Relaxed structures from a DFT study of one Au atom on free-standing monolayer 1H-MoS2 with O in place of one S of the upper face

They can include metastable forms and reference structures, such as a clean host or a free molecule. Learned potentials proposed many of the starting structures, and made any amorphous part.

A slab (AuMo27OS53, net moment 1 μB), relaxed in r2SCAN+rVV10:
82
Lattice="14.2758 8.2421 0 -14.2758 8.2421 0 0 0 17" pbc="T T F"
S 0.008 0.006 5.754
S -1.591 2.743 5.907
S 1.602 2.746 5.905
S -4.759 2.755 5.941
S 4.77 2.756 5.941
S -9.508 5.498 5.933
S -3.169 5.494 5.947
S 0.005 5.503 5.933
S 3.179 5.496 5.947
S 9.516 5.497 5.932
S -11.098 8.26 5.906
S -7.927 8.251 5.948
S 7.937 8.251 5.947
S 11.109 8.26 5.906
S -3.166 10.992 5.945
S 0.006 10.987 5.939
S 3.172 10.996 5.949
S -1.57 13.738 5.906
S 1.582 13.739 5.906
S -6.34 5.501 5.951
S 6.347 5.501 5.951
S -4.755 8.245 5.956
S -1.582 8.245 5.951
S 1.592 8.246 5.952
S 4.762 8.248 5.956
S -6.337 10.994 5.953
S 6.347 10.994 5.952
Mo -1.514 0.88 7.412
Mo 1.527 0.885 7.411
Mo 0.011 14.739 7.407
Mo -3.16 3.65 7.491
Mo 0.005 3.648 7.464
Mo -6.34 3.668 7.506
Mo 3.171 3.651 7.49
Mo 6.349 3.668 7.506
Mo -11.112 6.426 7.465
Mo -7.933 6.418 7.501
Mo -4.752 6.41 7.509
Mo -1.58 6.405 7.5
Mo 1.589 6.406 7.501
Mo 4.761 6.412 7.509
Mo 7.941 6.418 7.499
Mo 11.12 6.426 7.463
Mo -9.529 9.166 7.491
Mo -6.343 9.163 7.51
Mo -3.166 9.163 7.507
Mo 0.005 9.162 7.506
Mo 3.174 9.167 7.509
Mo 6.353 9.164 7.509
Mo 9.54 9.166 7.492
Mo -4.746 11.917 7.504
Mo -1.572 11.919 7.487
Mo 1.578 11.927 7.492
Mo 4.757 11.917 7.502
O 0.009 0.006 8.484
S -1.547 2.682 9.014
S 1.559 2.685 9.015
S -9.538 5.516 9.045
S 0.005 5.467 9.044
S 9.546 5.517 9.047
S -11.172 8.254 9.015
S 11.183 8.253 9.018
S -1.549 13.796 8.999
S 1.554 13.805 9.018
S -4.741 2.745 9.054
S 4.751 2.746 9.054
S -6.346 5.5 9.062
S -3.159 5.478 9.057
S 3.168 5.479 9.057
S 6.354 5.501 9.062
S -4.754 8.245 9.065
S -1.58 8.239 9.061
S 1.589 8.24 9.062
S 4.763 8.248 9.065
S -7.947 8.25 9.057
S 7.956 8.25 9.057
S -6.336 10.999 9.063
S -3.153 11.008 9.059
S 0.004 11.008 9.056
S 3.163 11.013 9.057
S 6.345 11 9.062
Au -2.025 13.495 11.246

A slab (AuMo27OS53, net moment 1 μB), relaxed in r2SCAN+rVV10:
82
Lattice="14.2758 8.2421 0 -14.2758 8.2421 0 0 0 17" pbc="T T F"
S 14.271 8.239 5.913
S -1.603 2.737 6.064
S 1.591 2.737 6.064
S 4.759 2.748 6.1
S -6.353 5.495 6.107
S -3.181 5.487 6.104
S -0.006 5.493 6.09
S 3.169 5.487 6.105
S 6.342 5.494 6.113
S 9.51 5.491 6.097
S -7.94 8.244 6.106
S -4.766 8.238 6.113
S -1.595 8.236 6.108
S 1.582 8.235 6.107
S 4.751 8.238 6.113
S 7.924 8.242 6.103
S -11.111 8.252 6.064
S 11.099 8.251 6.067
S -6.347 10.988 6.113
S -3.176 10.984 6.103
S -0.005 10.976 6.094
S 3.16 10.987 6.104
S 6.334 10.986 6.107
S 9.503 10.992 6.094
S -1.582 13.729 6.068
S 1.568 13.728 6.064
S 4.754 13.733 6.09
Mo 1.515 0.875 7.569
Mo -3.173 3.642 7.647
Mo -0.006 3.639 7.623
Mo 3.159 3.642 7.649
Mo 11.118 6.42 7.63
Mo 12.752 9.117 7.57
Mo -9.542 9.158 7.65
Mo 9.523 9.163 7.639
Mo -1.58 11.908 7.64
Mo 1.567 11.916 7.648
Mo -0.004 14.727 7.571
Mo 3.148 14.66 7.623
Mo 6.339 3.66 7.666
Mo -7.947 6.411 7.658
Mo -4.764 6.403 7.666
Mo -1.591 6.397 7.657
Mo 1.579 6.397 7.658
Mo 4.751 6.403 7.668
Mo 7.935 6.412 7.663
Mo -6.355 9.156 7.668
Mo -3.177 9.155 7.666
Mo -0.005 9.151 7.661
Mo 3.162 9.157 7.666
Mo 6.34 9.156 7.665
Mo -4.755 11.909 7.663
Mo 4.744 11.909 7.657
Mo 7.922 11.905 7.66
O 14.272 8.24 8.644
S -1.559 2.677 9.174
S 1.547 2.676 9.173
S 4.739 2.737 9.213
S -6.359 5.493 9.218
S -3.171 5.47 9.213
S -0.007 5.459 9.202
S 3.158 5.47 9.215
S 6.345 5.494 9.221
S 9.539 5.508 9.21
S -11.186 8.244 9.173
S -7.959 8.242 9.215
S -4.765 8.237 9.223
S -1.59 8.231 9.217
S 1.578 8.231 9.218
S 4.751 8.239 9.222
S 7.945 8.247 9.214
S 11.189 8.244 9.188
S -6.346 10.991 9.221
S -3.162 11 9.214
S -0.005 10.996 9.209
S 3.151 11.004 9.213
S 6.332 10.992 9.216
S 9.52 10.982 9.209
S 4.724 13.749 9.202
S -1.542 13.811 9.188
S 1.538 13.796 9.175
Au -1.689 15.504 11.087

A slab (AuMo27OS53, net moment 1 μB), relaxed in r2SCAN+rVV10:
82
Lattice="14.2758 8.2421 0 -14.2758 8.2421 0 0 0 17" pbc="T T F"
S -0.001 0 5.994
S -1.6 2.747 6.135
S 1.598 2.747 6.134
S -11.098 8.253 6.134
S 11.097 8.254 6.134
S -1.58 13.726 6.135
S 1.578 13.726 6.135
S -4.766 2.751 6.178
S 4.764 2.751 6.177
S -9.514 5.492 6.171
S -6.346 5.497 6.191
S -3.176 5.493 6.185
S -0.001 5.499 6.171
S 3.174 5.494 6.185
S 6.344 5.496 6.19
S 9.512 5.493 6.171
S -7.932 8.245 6.185
S -4.759 8.242 6.196
S -1.588 8.241 6.191
S 1.587 8.241 6.191
S 4.758 8.242 6.196
S 7.93 8.245 6.185
S -6.344 10.989 6.19
S -3.171 10.988 6.185
S -0.001 10.982 6.178
S 3.169 10.988 6.185
S 6.342 10.989 6.191
Mo -1.531 0.883 7.633
Mo 1.53 0.883 7.633
Mo -0.001 14.717 7.633
Mo -3.165 3.647 7.726
Mo -0.001 3.64 7.699
Mo 3.164 3.647 7.725
Mo -6.345 3.663 7.744
Mo 6.344 3.663 7.744
Mo -11.124 6.422 7.7
Mo -7.941 6.414 7.74
Mo -4.758 6.406 7.748
Mo -1.585 6.401 7.74
Mo 1.584 6.401 7.739
Mo 4.757 6.407 7.748
Mo 7.939 6.414 7.739
Mo 11.123 6.422 7.699
Mo -9.536 9.159 7.725
Mo -6.35 9.159 7.748
Mo -3.17 9.161 7.748
Mo -0.001 9.158 7.744
Mo 3.169 9.161 7.748
Mo 6.348 9.159 7.748
Mo 9.534 9.159 7.725
Mo -4.752 11.911 7.739
Mo -1.577 11.92 7.726
Mo 1.575 11.92 7.726
Mo 4.751 11.911 7.74
O -0.001 0 8.732
S -1.551 2.67 9.249
S 1.55 2.67 9.249
S -11.189 8.25 9.249
S 11.187 8.25 9.249
S -1.538 13.806 9.249
S 1.536 13.806 9.249
S -4.745 2.739 9.29
S 4.743 2.739 9.29
S -9.549 5.513 9.282
S -6.353 5.496 9.301
S -3.164 5.473 9.295
S -0.001 5.459 9.281
S 3.163 5.473 9.294
S 6.351 5.496 9.3
S 9.547 5.513 9.281
S -7.956 8.246 9.295
S -4.759 8.242 9.305
S -1.584 8.235 9.301
S 1.583 8.235 9.3
S 4.758 8.242 9.304
S 7.954 8.245 9.295
S -6.341 10.995 9.3
S -3.159 11.008 9.295
S -0.001 11.006 9.29
S 3.157 11.008 9.295
S 6.339 10.995 9.3
Au -14.272 8.241 11.006

A slab (AuMo27OS53, net moment 1 μB), relaxed in r2SCAN+rVV10:
82
Lattice="14.2758 8.2421 0 -14.2758 8.2421 0 0 0 17" pbc="T T F"
S -0.001 16.481 5.91
S -1.597 2.74 6.063
S 1.594 2.74 6.064
S -6.347 5.497 6.102
S -3.176 5.492 6.098
S -0.001 5.496 6.092
S 3.174 5.492 6.098
S 6.345 5.496 6.102
S 9.515 5.492 6.086
S -7.936 8.245 6.099
S -4.76 8.242 6.107
S -1.589 8.238 6.107
S 1.586 8.238 6.107
S 4.758 8.242 6.108
S 7.934 8.244 6.099
S -11.107 8.252 6.059
S 11.104 8.253 6.06
S -9.51 10.991 6.09
S -6.342 10.988 6.102
S -3.168 10.989 6.1
S -0.001 10.981 6.095
S 3.167 10.987 6.1
S 6.341 10.987 6.102
S 9.508 10.991 6.09
S -1.574 13.73 6.061
S 1.573 13.729 6.061
S 4.759 13.733 6.085
Mo -3.174 3.648 7.636
Mo -0.002 3.639 7.626
Mo 3.172 3.649 7.636
Mo 11.12 6.419 7.619
Mo -12.758 9.116 7.566
Mo 12.756 9.117 7.566
Mo -9.538 9.16 7.643
Mo 9.535 9.16 7.644
Mo -1.575 11.918 7.645
Mo 1.574 11.917 7.645
Mo -0.001 14.727 7.567
Mo 3.154 14.661 7.619
Mo -7.941 6.413 7.652
Mo -4.76 6.407 7.659
Mo -1.586 6.399 7.658
Mo 1.584 6.398 7.658
Mo 4.758 6.407 7.66
Mo 7.939 6.412 7.652
Mo -6.35 9.158 7.66
Mo -3.171 9.16 7.662
Mo -0.001 9.156 7.66
Mo 3.169 9.159 7.662
Mo 6.349 9.158 7.661
Mo -7.929 11.904 7.656
Mo -4.752 11.91 7.653
Mo 4.751 11.909 7.653
Mo 7.928 11.904 7.656
O -0.002 16.481 8.64
S -1.544 2.665 9.184
S 1.542 2.665 9.183
S 4.748 2.74 9.204
S -6.353 5.496 9.212
S -3.17 5.473 9.209
S -0.001 5.463 9.205
S 3.167 5.473 9.21
S 6.351 5.495 9.212
S 9.543 5.509 9.197
S -11.182 8.246 9.17
S -7.955 8.245 9.208
S -4.761 8.242 9.217
S -1.586 8.235 9.216
S 1.584 8.234 9.216
S 4.759 8.242 9.218
S 7.953 8.244 9.209
S 11.179 8.246 9.17
S -6.34 10.993 9.213
S -3.16 11.006 9.21
S -0.001 11.002 9.208
S 3.159 11.004 9.21
S 6.34 10.993 9.213
S 9.525 10.981 9.204
S -1.544 13.799 9.17
S 1.544 13.797 9.169
S 4.731 13.751 9.197
Au -0.009 1.93 11.09

A slab (AuMo27OS53, net moment 1 μB), relaxed in r2SCAN+rVV10:
82
Lattice="14.2758 8.2421 0 -14.2758 8.2421 0 0 0 17" pbc="T T F"
Au 0.007 0.036 5.708
S -0.001 0 8.008
S -1.6 2.741 8.132
S 1.597 2.741 8.132
S -11.104 8.255 8.132
S 11.102 8.255 8.132
S -1.576 13.729 8.132
S 1.574 13.729 8.132
S -4.766 2.751 8.168
S 4.764 2.751 8.168
S -9.517 5.493 8.16
S -6.347 5.496 8.178
S -3.176 5.491 8.174
S -0.001 5.496 8.16
S 3.174 5.491 8.174
S 6.344 5.496 8.178
S 9.514 5.493 8.16
S -7.934 8.245 8.173
S -4.76 8.242 8.183
S -1.589 8.24 8.178
S 1.586 8.24 8.178
S 4.757 8.242 8.183
S 7.931 8.245 8.173
S -6.344 10.989 8.178
S -3.17 10.988 8.174
S -0.001 10.982 8.168
S 3.167 10.988 8.173
S 6.341 10.989 8.178
Mo -1.528 0.881 9.645
Mo 1.526 0.881 9.645
Mo -0.001 14.72 9.645
Mo -3.168 3.647 9.718
Mo -0.001 3.641 9.692
Mo 3.166 3.647 9.718
Mo -6.347 3.663 9.732
Mo 6.344 3.663 9.732
Mo -11.123 6.421 9.692
Mo -7.941 6.414 9.728
Mo -4.759 6.406 9.736
Mo -1.586 6.401 9.728
Mo 1.584 6.401 9.728
Mo 4.756 6.406 9.736
Mo 7.939 6.414 9.728
Mo 11.121 6.421 9.692
Mo -9.535 9.16 9.718
Mo -6.35 9.159 9.736
Mo -3.171 9.16 9.736
Mo -0.001 9.157 9.733
Mo 3.169 9.16 9.736
Mo 6.347 9.159 9.736
Mo 9.532 9.16 9.718
Mo -4.752 11.911 9.728
Mo -1.577 11.918 9.718
Mo 1.574 11.918 9.718
Mo 4.75 11.911 9.727
O -0.001 -0.001 10.716
S -1.556 2.681 11.245
S 1.554 2.682 11.245
S -11.177 8.248 11.244
S 11.174 8.248 11.244
S -1.546 13.796 11.245
S 1.544 13.796 11.244
S -4.749 2.74 11.281
S 4.746 2.74 11.28
S -9.547 5.511 11.271
S -6.353 5.496 11.288
S -3.166 5.474 11.284
S -0.001 5.462 11.271
S 3.164 5.474 11.284
S 6.351 5.496 11.288
S 9.544 5.511 11.271
S -7.953 8.245 11.284
S -4.76 8.242 11.292
S -1.585 8.235 11.289
S 1.583 8.235 11.288
S 4.758 8.242 11.292
S 7.951 8.245 11.284
S -6.341 10.995 11.288
S -3.16 11.006 11.284
S -0.001 11.002 11.281
S 3.158 11.005 11.284
S 6.339 10.995 11.288

A slab (AuMo27OS53, net moment 1 μB), relaxed in r2SCAN+rVV10:
82
Lattice="14.2758 8.2421 0 -14.2758 8.2421 0 0 0 17" pbc="T T F"
Au -1.413 13.619 5.788
S -0.001 0.002 7.901
S -1.599 2.739 8.054
S 1.593 2.741 8.053
S -4.767 2.752 8.087
S 4.761 2.751 8.087
S -9.516 5.494 8.08
S -6.348 5.497 8.098
S -3.177 5.491 8.094
S -0.004 5.498 8.08
S 3.17 5.492 8.094
S 6.34 5.497 8.098
S 9.509 5.495 8.08
S -7.936 8.247 8.094
S -4.762 8.242 8.103
S -1.591 8.241 8.099
S 1.584 8.241 8.098
S 4.754 8.243 8.103
S 7.929 8.247 8.094
S -11.107 8.256 8.054
S 11.1 8.256 8.053
S -6.345 10.99 8.099
S -3.171 10.989 8.094
S -0.004 10.982 8.087
S 3.164 10.991 8.094
S 6.34 10.99 8.098
S -1.575 13.732 8.085
S 1.573 13.735 8.052
Mo 1.518 0.88 9.56
Mo -3.169 3.646 9.638
Mo -0.003 3.643 9.612
Mo 3.163 3.647 9.638
Mo -11.121 6.422 9.613
Mo -7.942 6.415 9.648
Mo -1.588 6.401 9.648
Mo 1.581 6.402 9.648
Mo 7.933 6.415 9.649
Mo 11.112 6.424 9.619
Mo 12.753 9.119 9.56
Mo -9.538 9.162 9.637
Mo 9.531 9.163 9.638
Mo -4.754 11.913 9.648
Mo -1.578 11.915 9.645
Mo 1.57 11.922 9.637
Mo 4.748 11.912 9.647
Mo 0.002 14.734 9.566
Mo -6.348 3.664 9.652
Mo 6.341 3.664 9.652
Mo -4.76 6.406 9.656
Mo 4.753 6.408 9.656
Mo -6.352 9.159 9.656
Mo -3.174 9.16 9.657
Mo -0.003 9.157 9.654
Mo 3.165 9.162 9.655
Mo 6.345 9.16 9.656
O -0.001 0.003 10.636
S -4.75 2.742 11.201
S -1.556 2.679 11.162
S 1.551 2.681 11.162
S 4.743 2.741 11.201
S -9.546 5.511 11.192
S -6.354 5.497 11.208
S -3.167 5.474 11.204
S -0.003 5.463 11.192
S 3.161 5.475 11.204
S 6.346 5.497 11.209
S 9.537 5.512 11.195
S -11.181 8.249 11.162
S -7.956 8.247 11.203
S -4.762 8.242 11.212
S -1.588 8.235 11.209
S 1.581 8.235 11.209
S 4.754 8.244 11.211
S 7.948 8.247 11.203
S 11.173 8.252 11.165
S -6.343 10.996 11.208
S -3.164 11.004 11.207
S -0.001 11.002 11.204
S 3.155 11.008 11.202
S 6.336 10.996 11.208
S -1.547 13.8 11.169
S 1.545 13.8 11.165

A slab (AuMo27OS53, net moment 1 μB), relaxed in r2SCAN+rVV10:
82
Lattice="14.2758 8.2421 0 -14.2758 8.2421 0 0 0 17" pbc="T T F"
Au -0.802 15.996 5.773
S 14.253 8.23 7.918
S -1.608 2.736 8.063
S 1.59 2.736 8.069
S 4.755 2.746 8.104
S -6.356 5.492 8.112
S -3.185 5.486 8.108
S -0.01 5.492 8.095
S 3.165 5.486 8.109
S 6.334 5.491 8.113
S 9.503 5.487 8.091
S -7.943 8.241 8.109
S -4.769 8.236 8.118
S -1.598 8.235 8.113
S 1.577 8.234 8.113
S 4.748 8.236 8.118
S 7.92 8.24 8.108
S -11.112 8.252 8.068
S 11.088 8.252 8.064
S -6.354 10.983 8.113
S -3.18 10.982 8.108
S -0.012 10.976 8.101
S 3.158 10.983 8.107
S 6.332 10.984 8.112
S 9.499 10.987 8.101
S -1.586 13.721 8.063
S 1.565 13.725 8.063
S 4.751 13.731 8.094
Mo 1.518 0.877 9.582
Mo -0.01 3.636 9.626
Mo 11.112 6.416 9.622
Mo 12.738 9.117 9.571
Mo 1.564 11.913 9.649
Mo -0.013 14.716 9.571
Mo 3.143 14.659 9.625
Mo -3.177 3.641 9.65
Mo 3.157 3.643 9.654
Mo 6.335 3.658 9.668
Mo -7.95 6.409 9.662
Mo -4.768 6.401 9.67
Mo -1.595 6.396 9.662
Mo 1.575 6.396 9.663
Mo 4.747 6.402 9.671
Mo 7.929 6.409 9.661
Mo -9.543 9.156 9.654
Mo -6.359 9.153 9.671
Mo -3.181 9.155 9.671
Mo -0.011 9.151 9.667
Mo 3.159 9.155 9.67
Mo 6.337 9.153 9.671
Mo 9.521 9.155 9.654
Mo -4.762 11.906 9.661
Mo -1.587 11.912 9.653
Mo 4.74 11.906 9.661
Mo 7.92 11.901 9.667
O 14.265 8.237 10.639
S -1.566 2.674 11.175
S 1.545 2.676 11.18
S 4.738 2.736 11.217
S -6.362 5.491 11.223
S -3.175 5.468 11.217
S -0.011 5.456 11.205
S 3.155 5.47 11.22
S 6.342 5.492 11.223
S 9.537 5.507 11.203
S -11.186 8.243 11.179
S -7.962 8.24 11.22
S -4.769 8.236 11.227
S -1.595 8.229 11.223
S 1.573 8.23 11.223
S 4.747 8.237 11.227
S 7.941 8.24 11.219
S 11.167 8.242 11.176
S -6.349 10.99 11.223
S -3.17 11 11.219
S -0.01 10.998 11.214
S 3.147 11.002 11.217
S 6.329 10.99 11.222
S 9.518 10.978 11.215
S 4.719 13.748 11.204
S -1.555 13.793 11.176
S 1.532 13.792 11.174

A slab (AuMo27OS53, net moment 1 μB), relaxed in r2SCAN+rVV10:
82
Lattice="14.2758 8.2421 0 -14.2758 8.2421 0 0 0 17" pbc="T T F"
Au 0.018 0.914 5.77
S -0.001 0.023 7.922
S -4.766 2.763 8.104
S -1.602 2.755 8.066
S 1.6 2.754 8.067
S 4.764 2.763 8.104
S -9.517 5.504 8.097
S -6.347 5.508 8.116
S -3.177 5.503 8.111
S -0.001 5.51 8.095
S 3.174 5.503 8.111
S 6.344 5.508 8.116
S 9.514 5.504 8.097
S -11.104 8.266 8.065
S -7.934 8.257 8.11
S -4.76 8.253 8.121
S -1.589 8.251 8.116
S 1.586 8.251 8.116
S 4.757 8.253 8.121
S 7.931 8.256 8.11
S 11.101 8.266 8.065
S -6.344 11 8.116
S -3.17 10.999 8.111
S -0.001 10.992 8.106
S 3.167 10.999 8.111
S 6.341 11 8.115
S -1.576 13.738 8.07
S 1.573 13.738 8.07
Mo -1.528 0.894 9.573
Mo 1.525 0.894 9.574
Mo -0.001 3.652 9.624
Mo -11.124 6.432 9.627
Mo 11.121 6.432 9.627
Mo -0.001 14.73 9.583
Mo -6.347 3.674 9.67
Mo -3.169 3.659 9.657
Mo 3.166 3.659 9.657
Mo 6.344 3.674 9.67
Mo -7.941 6.425 9.665
Mo -4.76 6.418 9.674
Mo -1.586 6.412 9.665
Mo 1.584 6.412 9.665
Mo 4.757 6.418 9.674
Mo 7.939 6.425 9.665
Mo -9.536 9.172 9.653
Mo -6.35 9.17 9.673
Mo -3.171 9.171 9.674
Mo -0.001 9.167 9.671
Mo 3.169 9.171 9.674
Mo 6.348 9.17 9.673
Mo 9.534 9.172 9.652
Mo -4.753 11.922 9.665
Mo -1.577 11.928 9.656
Mo 1.575 11.928 9.656
Mo 4.75 11.922 9.665
O -0.001 0.011 10.641
S -1.555 2.691 11.178
S 1.552 2.692 11.179
S -4.749 2.751 11.218
S 4.746 2.751 11.218
S -9.548 5.523 11.207
S -6.354 5.507 11.226
S -3.166 5.486 11.222
S -0.001 5.471 11.206
S 3.163 5.486 11.222
S 6.351 5.507 11.226
S 9.545 5.523 11.207
S -1.585 8.245 11.226
S 1.583 8.245 11.226
S -11.179 8.26 11.177
S -7.955 8.257 11.22
S -4.761 8.253 11.23
S 4.758 8.253 11.23
S 7.953 8.257 11.22
S 11.176 8.26 11.177
S -6.341 11.006 11.226
S -3.161 11.016 11.222
S -0.001 11.013 11.219
S 3.158 11.016 11.222
S 6.339 11.006 11.226
S -1.546 13.807 11.181
S 1.543 13.807 11.181

A slab (AuMo27OS53, net moment 1 μB), relaxed in r2SCAN+rVV10:
82
Lattice="14.2758 8.2421 0 -14.2758 8.2421 0 0 0 17" pbc="T T F"
Au 0.005 11.009 5.802
S 14.274 8.24 7.889
S -1.597 2.738 8.039
S 1.595 2.738 8.039
S -11.106 8.255 8.039
S 11.103 8.255 8.039
S -1.578 13.733 8.039
S 1.575 13.733 8.039
S -4.764 2.75 8.073
S 4.762 2.75 8.073
S -9.514 5.493 8.067
S -6.345 5.497 8.084
S -3.175 5.49 8.08
S -0.001 5.496 8.066
S 3.173 5.49 8.08
S 6.343 5.497 8.084
S 9.511 5.494 8.066
S -7.934 8.246 8.08
S -4.758 8.243 8.09
S -1.588 8.239 8.084
S 1.586 8.239 8.084
S 4.756 8.243 8.089
S 7.931 8.245 8.08
S -6.345 10.989 8.084
S -3.171 10.992 8.08
S -0.001 10.984 8.106
S 3.169 10.991 8.08
S 6.343 10.989 8.084
Mo 1.518 0.876 9.545
Mo 12.755 9.118 9.545
Mo -0.001 14.728 9.545
Mo -3.166 3.644 9.623
Mo -0.001 3.641 9.598
Mo 3.164 3.645 9.623
Mo -6.345 3.663 9.638
Mo 6.343 3.663 9.638
Mo -11.12 6.422 9.599
Mo -7.939 6.414 9.634
Mo -4.757 6.406 9.642
Mo -1.586 6.399 9.635
Mo 1.584 6.399 9.635
Mo 4.755 6.406 9.642
Mo 7.937 6.414 9.634
Mo 11.118 6.422 9.599
Mo -9.536 9.16 9.623
Mo -6.35 9.159 9.642
Mo -3.169 9.162 9.643
Mo -0.001 9.153 9.646
Mo 3.167 9.162 9.642
Mo 6.348 9.159 9.642
Mo 9.534 9.16 9.623
Mo -4.756 11.912 9.635
Mo -1.58 11.923 9.631
Mo 1.578 11.923 9.631
Mo 4.753 11.911 9.635
O 14.274 8.24 10.618
S -1.554 2.677 11.148
S 1.552 2.677 11.148
S -11.179 8.248 11.148
S 11.177 8.248 11.148
S -4.747 2.739 11.187
S 4.745 2.74 11.187
S -9.544 5.511 11.178
S -6.351 5.496 11.194
S -3.166 5.472 11.19
S -0.001 5.46 11.178
S 3.163 5.472 11.19
S 6.349 5.496 11.194
S 9.542 5.511 11.178
S -7.953 8.246 11.19
S -4.759 8.242 11.197
S -1.587 8.232 11.198
S 1.584 8.232 11.198
S 4.757 8.242 11.197
S 7.951 8.245 11.189
S -6.343 10.994 11.195
S -3.164 11.007 11.193
S -0.001 11.004 11.194
S 3.162 11.007 11.193
S 6.341 10.994 11.194
S -1.547 13.803 11.151
S 1.544 13.803 11.151
